Relaxed structures: amorphous Sn52Zn43In5 oxide

A learned potential made each cell by melting and quenching, and DFT then relaxed it at 0 K.

A cell of the glass, with its volume free (In2O60Sn20Zn17), relaxed in r2SCAN+rVV10:
99
Lattice="10.7457 0 0 0 10.7457 0 0 0 10.7457" pbc="T T T"
O 4.506 9.031 0.193
O 10.435 5.605 0.263
O 1.367 2.793 0.492
O 2.441 5.783 0.573
O 8.373 4.016 0.671
O 10.569 8.164 0.727
O 7.132 8.36 0.68
In 6.123 10.556 0.842
O 8.261 10.712 0.76
O 6.58 1.952 0.865
O 4.101 1.119 1.051
Sn 8.557 2.02 1.095
Zn 6.615 4.786 1.072
O 2.341 9.768 1.21
O 4.87 3.974 1.288
Sn 0.38 9.953 1.314
Zn 0.934 6.739 1.407
O 4.946 6.956 1.698
O 10.281 0.97 1.991
Zn 9.333 5.401 1.953
Sn 3.626 5.318 2.098
Sn 3.761 8.687 2.126
Zn 0.894 2.623 2.343
O 7.517 5.882 2.412
Sn 6.875 7.737 2.57
O 5.646 9.54 2.711
Zn 3.695 1.676 2.773
O 2.502 7.082 2.791
Zn 8.654 10.625 2.866
O 10.028 3.758 3.015
O 8.019 1.716 3.104
O 2.27 4.053 3.122
O 10.469 6.565 3.256
O 0.355 9.511 3.346
O 1.911 1.29 3.405
O 8.403 8.839 3.372
O 4.414 5.322 4.023
Zn 0.543 5 4.089
O 3.512 9.052 4.143
O 4.459 2.493 4.303
Sn 8.799 2.994 4.462
O 6.175 7.44 4.453
Sn 9.951 8.114 4.486
Sn 0.813 0.27 4.657
Sn 2.535 7.357 4.819
Zn 5.31 9.171 4.893
Sn 3.221 3.898 5.051
O 7.602 4.593 5.104
O 10.384 1.875 5.165
Sn 5.887 5.712 5.334
O 1.986 5.481 5.38
Zn 5.773 2.049 5.554
O 0.868 8.007 5.643
O 9.834 9.973 5.603
O 10.173 4.4 5.702
O 7.653 1.95 5.845
O 8.805 7.231 5.937
Zn 8.241 0.104 6.209
O 3.957 7.327 6.247
O 6.615 9.645 6.207
O 2.155 2.737 6.318
O 1.846 10.515 6.265
O 4.771 4.378 6.48
Sn 8.707 5.4 6.767
O 4.884 1.073 6.897
Sn 0.233 2.925 6.898
Zn 2.99 1.061 7.248
O 6.719 5.967 7.22
Zn 7.806 8.205 7.36
In 0.33 9.634 7.463
O 0.019 1.16 7.835
O 8.971 3.589 7.788
Sn 3.149 7.843 7.989
Sn 5.744 10.365 7.972
Zn 7.655 2.22 8.082
O 7.74 0.336 8.182
O 3.823 9.644 8.222
O 9.389 8.849 8.449
Sn 5.325 4.865 8.476
O 9.366 6.011 8.584
O 1.302 8.052 8.557
O 6.438 8.579 8.706
O 0.697 3.725 8.788
O 6.322 3.197 9.001
O 4.251 6.597 9.032
O 2.58 1.161 9.156
O 3.844 3.769 9.39
Zn 10.304 7.456 9.639
O 5.382 0.556 9.709
Sn 0.739 1.666 9.709
Sn 9.593 4.332 9.724
Zn 8.85 10.268 9.673
O 9.506 2.246 10.053
O 6.418 5.69 10.054
Zn 2.135 4.294 10.179
O 0.137 10.55 10.152
Sn 5.719 7.531 10.273
Zn 3.341 10.529 10.258
Sn 4.973 2.466 10.492

A cell of the glass, with its volume free (In2O62Sn21Zn17), relaxed in r2SCAN+rVV10:
102
Lattice="10.9491 0 0 0 10.9491 0 0 0 10.9491" pbc="T T T"
O 4.394 3.331 0.139
O 9.668 3.59 0.09
O 3.086 9.982 0.233
Zn 4.12 8.195 0.526
O 5.325 6.03 0.619
O 7.001 3.588 0.803
Sn 9.818 8.127 0.769
O 5.488 0.792 0.942
O 8.497 0.83 0.943
O 1.659 4.032 0.928
Sn 3.466 5.008 0.875
Zn 10.754 4.821 1.153
O 9.329 6.241 1.176
O 2.774 6.878 1.243
Sn 7.016 10.394 1.317
Sn 7.354 5.558 1.409
O 8.081 8.612 1.55
Zn 8.914 2.593 1.735
O 1.487 0.51 1.774
Sn 5.433 2.644 1.783
O 5.262 9.245 1.765
O 0.364 8.542 1.986
Sn 3.828 10.743 1.951
Zn 1.548 2.486 2.272
O 3.694 1.757 2.569
O 4.478 4.379 2.565
O 8.463 4.454 2.812
O 10.52 2.533 2.855
O 0.569 5.592 2.902
Sn 1.732 7.305 2.855
O 6.405 6.489 2.954
O 2.769 9.278 3.075
Zn 0.819 10.154 3.14
O 6.684 2.262 3.263
O 7.296 10.389 3.311
In 7.406 8.326 3.637
Sn 9.874 5.374 4.019
O 3.508 6.88 4.127
Sn 5.028 5.523 4.155
O 8.907 7.035 4.204
O 4.599 10.774 4.183
O 1.757 2.653 4.313
Zn 6.457 0.691 4.452
Zn 3.523 1.461 4.512
O 0.932 8.017 4.474
Zn 7.587 3.334 4.575
Sn 4.061 8.878 4.641
O 0.264 0.075 4.773
Sn 10.698 2.128 4.814
O 5.817 8.063 5.132
O 9.413 3.805 5.185
O 4.125 3.957 5.277
O 6.563 4.871 5.307
O 8.424 9.24 5.488
O 9.09 1.3 5.794
O 6.333 1.998 5.928
O 10.714 6.001 5.991
Zn 9.403 7.507 6.032
Sn 2.394 3.351 6.156
Sn 1.481 7.378 6.22
Sn 9.792 10.459 6.161
O 2.976 8.951 6.311
O 3.161 1.417 6.403
O 2.337 5.537 6.539
O 0.511 2.867 6.625
Zn 6.928 8.648 6.672
O 10.908 8.757 6.732
Zn 5.31 3.926 6.814
Zn 7.311 5.64 6.88
Zn 10.274 4.33 7.13
Zn 2.889 10.716 7.379
O 8.07 7.298 7.479
O 6.437 10.237 7.489
Sn 6.449 1.235 7.719
O 5.508 5.739 7.708
O 8.575 4.591 8.028
O 3.094 3.643 8.088
O 9.599 10.282 8.22
O 1.522 7.38 8.28
O 5.779 3.036 8.548
Sn 2.091 5.444 8.538
O 4.65 0.593 8.733
Sn 0.139 8.904 8.752
O 1.629 10.236 8.797
O 8.002 1.657 8.939
O 0.383 4.622 8.957
Zn 8.921 6.305 8.997
Zn 5.694 9.83 9.273
Sn 3.98 2.371 9.39
Sn 5.496 6.282 9.574
O 4.957 8.164 9.699
In 7.921 3.589 9.785
O 10.155 7.458 9.801
O 3.487 5.678 9.871
Sn 9.048 0.278 9.992
O 10.777 1.257 10.08
O 2.252 1.863 10.139
Zn 0.491 3.046 10.076
O 7.427 5.78 10.184
O 7.378 10.04 10.267
Sn 1.418 0.121 10.7
O 10.569 9.775 10.683

A cell of the glass, with its volume free (In2O62Sn21Zn17), relaxed in r2SCAN+rVV10:
102
Lattice="10.8394 0 0 0 10.8394 0 0 0 10.8394" pbc="T T T"
O 9.732 4.189 0.143
O 6.64 7.634 0.161
O 1.55 10.571 0.363
O 8.823 1.523 0.461
Zn 8.274 8.516 0.528
Sn 5.883 0.519 0.647
O 4.599 9.7 0.591
O 4.358 6.642 0.842
O 6.499 2.466 1.245
O 7.126 5.104 1.202
Sn 8.303 3.436 1.317
Zn 2.553 6.819 1.331
O 1.312 5.304 1.388
O 0.959 7.992 1.399
O 7.253 10.065 1.513
O 0.468 2.179 1.579
Sn 5.398 8.214 1.646
Sn 10.489 6.378 1.778
Sn 2.078 3.475 1.949
O 8.779 7.422 2.101
Sn 1.405 0.389 2.232
Sn 8.727 0.428 2.265
O 3.96 4.142 2.434
O 5.25 0.799 2.592
O 2.785 1.724 2.715
O 10.43 10.41 2.709
O 9.319 4.824 2.752
Sn 5.315 2.778 2.92
O 8.8 2.345 2.952
Sn 7.656 6.001 3.092
O 5.973 7.013 3.154
O 3.014 6.947 3.35
O 4.847 9.215 3.345
Zn 4.584 5.674 3.635
O 6.366 4.403 3.72
O 0.041 6.837 3.719
O 1.275 3.987 3.769
O 1.794 9.966 3.85
O 7.806 0.129 4.003
Zn 0.133 8.752 4.086
In 10.184 3.255 4.307
Sn 5.808 0.014 4.384
Sn 1.605 5.94 4.599
Sn 3.383 8.635 4.645
O 5.635 2.091 4.838
O 7.927 6.606 5.023
Zn 1.115 0.397 5.319
O 3.441 5.097 5.292
O 4.085 10.427 5.382
Zn 6.795 3.627 5.491
O 1.78 7.791 5.53
O 10.307 1.481 5.616
Zn 6.567 7.941 5.555
O 9.838 9.186 5.595
Zn 8.787 0.052 5.656
Zn 3.035 3.355 5.783
O 8.73 3.784 5.8
O 2.409 1.702 5.937
O 0.386 5.014 5.914
Zn 9.388 5.698 5.888
O 4.669 7.441 5.868
O 6.618 9.87 5.947
O 1.876 10.152 6.838
O 5.938 4.721 6.896
Sn 3.594 0.538 7.076
Sn 4.121 5.858 7.198
Zn 9.58 2.674 7.272
Sn 9.278 8.557 7.384
O 7.355 8.071 7.64
Zn 1.868 8.304 7.586
Zn 1.273 4.936 7.685
Zn 6.905 6.237 7.728
O 9.604 6.55 7.666
O 8.644 10.486 7.666
O 4.845 1.976 7.836
O 3.057 4.016 7.784
O 2.344 6.499 7.836
Zn 6.292 9.749 7.976
Zn 0.716 0.102 8.097
Zn 6.385 3.257 8.333
O 4.387 9.972 8.317
O 0.081 8.969 8.445
O 8.055 2.365 8.461
O 10.667 4.016 8.548
O 5.17 6.575 8.749
O 2.437 1.043 8.817
O 10.456 1.326 8.94
Sn 3.66 2.774 9.343
O 7.552 5.259 9.29
Sn 8.598 0.635 9.436
Sn 9.501 5.444 9.379
O 2.29 8.646 9.651
O 6.737 10.838 9.714
O 5.236 3.927 9.869
Sn 3.297 10.337 10.024
In 0.277 2.674 10.344
Sn 5.849 5.772 10.499
O 10.151 6.929 10.547
Sn 0.448 8.828 10.489
O 9.488 9.787 10.589
O 4.214 1.267 10.669
O 2.239 3.328 10.668

A cell of the glass, with its volume free (In2O60Sn20Zn17), relaxed in r2SCAN+rVV10:
99
Lattice="10.7046 0 0 0 10.7046 0 0 0 10.7046" pbc="T T T"
O 2.325 4.834 0.091
O 10.189 0.925 0.214
O 4.825 2.98 0.326
Zn 2.865 9.353 0.287
O 10.482 6.56 0.639
O 3.224 7.341 0.845
Zn 6.151 10.545 1.015
O 7.786 3.59 1.203
Sn 9.663 4.765 1.156
Zn 8.491 1.573 1.297
Sn 5.282 7.525 1.26
O 4.591 9.56 1.288
O 5.804 5.518 1.4
Sn 8.928 7.753 1.391
O 1.307 9.997 1.484
Zn 0.88 1.262 1.657
O 7.052 8.513 1.826
Zn 3.991 2.569 1.979
O 8.422 6.001 2.288
O 7.05 0.806 2.454
O 9.941 1.542 2.603
O 2.453 1.745 2.642
Zn 2.811 6.759 2.627
O 9.496 9.097 2.784
O 10.556 4.436 2.889
Sn 6.926 4.667 2.917
O 0.985 7.374 3.184
O 4.639 7.547 3.237
O 5.267 3.384 3.302
Sn 0.753 9.346 3.263
Zn 4.477 9.516 3.278
Zn 7.75 9.78 3.355
O 2.538 5.195 3.626
O 4.687 0.662 3.824
O 7.871 3.184 3.944
O 2.671 9.483 4.026
Sn 6.348 1.791 4.16
In 9.962 2.77 4.161
Sn 0.704 5.68 4.336
Sn 2.776 0.877 4.519
Zn 3.795 4.102 4.526
O 6.608 5.647 4.606
O 0.708 0.225 4.656
O 7.165 0.104 4.895
Zn 5.188 6.977 5.07
O 7.087 8.146 5.217
O 9.805 6.658 5.267
O 2.905 2.635 5.351
O 0.244 4.062 5.477
O 9.376 1.539 5.81
O 1.642 6.766 5.919
Zn 2.733 8.772 5.94
Sn 7.908 6.438 5.959
O 6.238 2.702 6.103
O 4.339 5.143 6.08
O 3.352 0.016 6.298
O 9.326 9.27 6.327
O 4.476 8.188 6.39
Sn 7.352 9.687 6.477
Sn 10.604 0.087 6.58
Zn 1.52 3.181 6.569
O 8.066 4.555 6.816
Sn 8.094 2.482 7.024
Sn 0.018 7.545 6.97
O 1.137 9.197 7.003
Zn 2.777 5.74 7.163
Sn 5.815 4.45 7.259
O 6.332 6.423 7.435
O 1.248 1.39 7.464
O 7.374 0.695 7.677
O 8.908 6.983 7.714
O 9.801 2.998 8
O 2.26 4.08 8.047
Sn 3.041 0.601 8.149
O 6.738 8.998 8.234
O 4.341 2.068 8.436
Sn 4.856 8.027 8.352
O 0.525 6.224 8.483
O 9.998 0.142 8.554
In 9.523 4.984 8.617
O 3.21 6.928 8.628
O 6.956 3.233 8.732
Zn 6.02 1.462 9.095
O 4.928 4.769 9.101
O 3.921 9.804 9.139
Zn 7.649 7.383 9.214
Sn 0.129 1.948 9.343
Zn 8.204 10.331 9.296
Sn 3.318 3.531 9.645
O 2.107 1.734 9.895
O 1.38 8.593 9.917
O 8.06 5.561 10.078
Sn 1.781 6.636 10.102
O 5.819 7.48 10.058
O 10.351 3.757 10.323
O 8.892 8.72 10.327
Zn 10.676 9.736 10.396
O 7.182 0.769 10.461
Sn 6.41 4.343 10.472

A cell of the glass, with its volume free (In2O62Sn21Zn17), relaxed in r2SCAN+rVV10:
102
Lattice="10.8905 0 0 0 10.8905 0 0 0 10.8905" pbc="T T T"
O 9.407 1.653 0.072
Zn 5.009 9.432 0.265
Zn 7.984 8.81 0.424
O 3.101 9.454 0.36
O 9.443 7.49 0.635
O 5.552 0.401 0.732
O 6.26 8.11 0.747
O 6.896 3.066 0.925
Zn 0.126 0.954 1.019
Sn 7.482 1.131 0.962
O 3.767 2.524 1.009
Zn 8.803 5.722 1.006
O 1.466 3.766 1.093
O 0.135 9.831 1.225
Sn 1.212 5.797 1.303
O 8.309 10.323 1.661
O 7.03 5.499 1.83
Sn 1.989 9.404 2.005
Zn 4.481 1.002 2.215
O 10.408 5.209 2.16
O 1.227 7.523 2.307
O 2.952 5.613 2.375
Zn 6.348 7.215 2.383
Sn 3.11 3.613 2.536
O 2.647 0.39 2.562
O 10.784 1.337 2.863
O 7.349 1.713 2.912
Sn 6.882 3.72 2.852
Sn 9.805 9.826 2.913
Zn 10.593 3.263 2.957
O 3.485 8.49 3.156
O 4.858 3.187 3.411
Zn 9.965 6.601 3.448
O 8.741 8.084 3.413
O 5.445 10.787 3.52
O 8.862 3.807 3.555
O 0.792 9.801 3.834
O 1.729 3.011 3.899
Sn 1.517 0.889 4.149
Sn 2.568 6.916 4.112
O 5.897 7.697 4.172
In 7.149 0.549 4.576
O 6.668 4.706 4.634
O 0.645 6.534 4.63
Sn 4.568 9.436 4.629
O 9.049 10.616 4.596
O 3.25 5.24 4.989
Zn 4.9 4.241 5.228
O 3.296 0.383 5.31
Sn 7.549 7.79 5.309
O 8.94 6.148 5.365
Sn 8.511 4.129 5.482
O 0.289 1.005 5.731
O 7.661 2.195 5.743
Zn 1.632 4.29 5.651
O 3.38 8.184 5.711
O 6.366 9.703 5.738
O 10.478 3.756 6.055
O 9.236 8.495 6.134
Sn 10.156 10.258 6.319
Sn 10.564 6.956 6.433
O 0.726 8.765 6.516
O 2.127 2.679 6.863
O 4.907 3.143 6.854
O 1.244 5.845 6.962
Sn 3.69 1.334 7.119
O 7.66 4.411 7.266
O 6.929 7.676 7.313
Sn 0.186 2.338 7.378
O 8.396 10.714 7.397
O 5.725 0.74 7.526
Sn 2.445 8.579 7.518
Sn 6.975 2.493 7.577
Sn 6.671 9.756 7.787
O 3.026 10.41 7.941
O 10.889 0.369 8.118
O 9.073 2.312 8.288
O 9.764 6.794 8.306
Zn 7.891 5.984 8.421
O 3.347 7.062 8.41
Zn 4.815 4.222 8.566
In 1.898 5.5 8.797
Zn 5.19 7.307 8.962
O 3.628 1.725 9.119
O 0.668 3.436 9.124
Sn 9.201 0.442 9.244
O 6.012 5.674 9.23
O 1.179 8.8 9.179
O 5.398 9.186 9.157
O 6.176 2.949 9.309
O 9.094 9.377 9.713
O 7.289 0.464 9.83
O 3.309 4.428 9.756
Zn 2.207 10.421 9.779
Zn 5.334 1.257 9.884
Zn 9.693 3.441 9.885
Sn 10.458 7.898 9.867
O 8.617 4.937 10.146
Sn 2.385 2.739 10.37
O 0.839 6.317 10.361
O 1.373 1.064 10.536
Zn 6.716 4.49 10.586

A cell of the glass, with its volume free (In2O60Sn20Zn17), relaxed in r2SCAN+rVV10:
99
Lattice="10.723 0 0 0 10.723 0 0 0 10.723" pbc="T T T"
O 5.388 1.942 0.056
O 7.193 7.661 0.072
Zn 8.604 1.313 0.183
O 5.929 4.627 0.261
O 0.121 5.479 0.542
O 2.29 8.748 0.502
Sn 1.074 7.289 1.062
O 5.231 9.921 1.205
Sn 3.704 2.388 1.291
O 4.586 6.572 1.312
Zn 9.928 9.613 1.251
Sn 6.62 6.355 1.398
O 0.638 0.307 1.515
O 2.1 3.671 1.531
Zn 9.322 4.527 1.51
Zn 6.605 3.285 1.649
O 8.544 2.658 1.694
Zn 3.427 9.719 1.724
O 8.38 10.697 1.787
O 10.304 7.969 2.33
O 7.536 4.958 2.458
O 4.982 3.114 2.631
In 6.718 9.706 2.61
O 3.341 1.096 2.84
O 1.773 6.469 2.773
O 6.827 7.647 2.879
Zn 3.742 6.761 3.12
O 10.306 4.955 3.186
Sn 8.485 1.507 3.347
O 2.424 9.366 3.321
O 6.546 0.991 3.394
Sn 1.572 4.396 3.443
In 1.285 0.446 3.549
O 3.47 4.986 3.941
Sn 10.583 6.866 4.013
Sn 4.792 1.709 4.201
O 9.85 0.405 4.274
O 1.131 2.619 4.271
Zn 8.203 4.879 4.323
O 4.686 7.693 4.551
Zn 3.697 9.352 4.699
O 7.411 9.369 4.726
O 8.503 3.006 4.758
O 8.71 6.71 4.833
Sn 6.715 7.484 4.949
O 0.273 8.483 5.111
Zn 9.233 9.289 5.134
O 5.894 3.119 5.163
O 0.942 5.599 5.25
O 4.776 0.121 5.445
O 6.319 5.566 5.379
O 3.505 2.792 5.488
Sn 4.532 4.601 5.573
O 1.533 0.345 5.74
Zn 9.608 0.915 6.251
Sn 1.678 2.365 6.325
Sn 7.315 2.875 6.488
O 7.676 0.97 6.588
O 3.035 8.994 6.581
O 3.593 5.86 6.838
Sn 1.041 9.318 6.832
O 6.149 8.269 6.891
O 10.537 2.316 7.019
Zn 4.301 7.606 6.967
O 9.826 9.846 7.034
Zn 6.397 10.34 7.04
Zn 3.609 0.049 7.087
Sn 1.514 5.738 7.14
O 2.026 3.928 7.585
O 8.223 4.26 7.555
O 2.75 1.566 7.868
O 1.188 7.532 7.89
O 5.707 3.203 7.973
O 8.589 7.515 8.318
O 5.018 0.316 8.446
Zn 9.799 3.185 8.539
O 0.084 5.098 8.651
O 1.547 10.049 8.74
O 5.95 5.844 8.755
Zn 9.103 9.507 8.81
Sn 6.627 7.799 8.867
Sn 4.281 2.134 9.001
O 7.142 9.763 9.028
O 4.407 7.772 9.141
Sn 7.053 4.174 9.279
Zn 2.544 8.446 9.324
O 8.139 2.496 9.507
Sn 9.669 6.462 9.593
O 0.438 2.588 9.986
O 3.524 3.855 9.981
O 9.823 0.032 10.095
Sn 4.338 5.87 10.115
Sn 1.035 0.617 10.244
Sn 1.471 4.271 10.237
O 2.331 6.157 10.18
Zn 5.791 10.598 10.239
O 8.42 5.177 10.443
O 10.444 8.075 10.426
O 2.94 1.19 10.573
